Relaxed surfaces of LiBiO2 (P21/c)

Miller indices refer to the conventional cell with roughly a = 9.0 Å, b = 5.2 Å, c = 5.0 Å, beta = 93.0°. A slab's termination, or an adsorbate's site, needn't be the most stable one. Unless it was free, the lattice is the bulk crystal's, which may come from another functional.

A (100) slab (8 Bi, 8 Li and 16 O atoms), relaxed in r2SCAN+rVV10:
32
Lattice="4.8613 0 0 0 5.2019 0 0 0 29.5726" pbc="T T F"
O 3.404 3.071 7.311
O 0.974 4.731 7.311
Bi 1.277 2.647 7.36
Bi 3.708 5.156 7.36
O 3.641 0.04 9.386
O 1.21 2.56 9.386
Li 0.003 3.902 10.207
Li 2.434 3.901 10.207
Li 2.429 1.302 10.262
Li 4.859 1.299 10.262
O 3.651 2.63 11.088
O 1.22 5.173 11.088
Bi 1.192 0.027 13.127
Bi 3.623 2.574 13.127
O 3.941 0.485 13.245
O 1.511 2.116 13.245
O 3.033 3.086 16.328
O 0.602 4.717 16.328
Bi 0.921 2.628 16.446
Bi 3.351 5.175 16.446
O 3.324 0.029 18.485
O 0.893 2.572 18.485
Li 2.115 3.9 19.31
Li 4.546 3.903 19.31
Li 2.11 1.301 19.366
Li 4.541 1.3 19.366
O 3.333 2.641 20.186
O 0.903 5.161 20.186
Bi 0.836 0.046 22.213
Bi 3.266 2.555 22.213
O 3.57 0.47 22.262
O 1.139 2.131 22.262
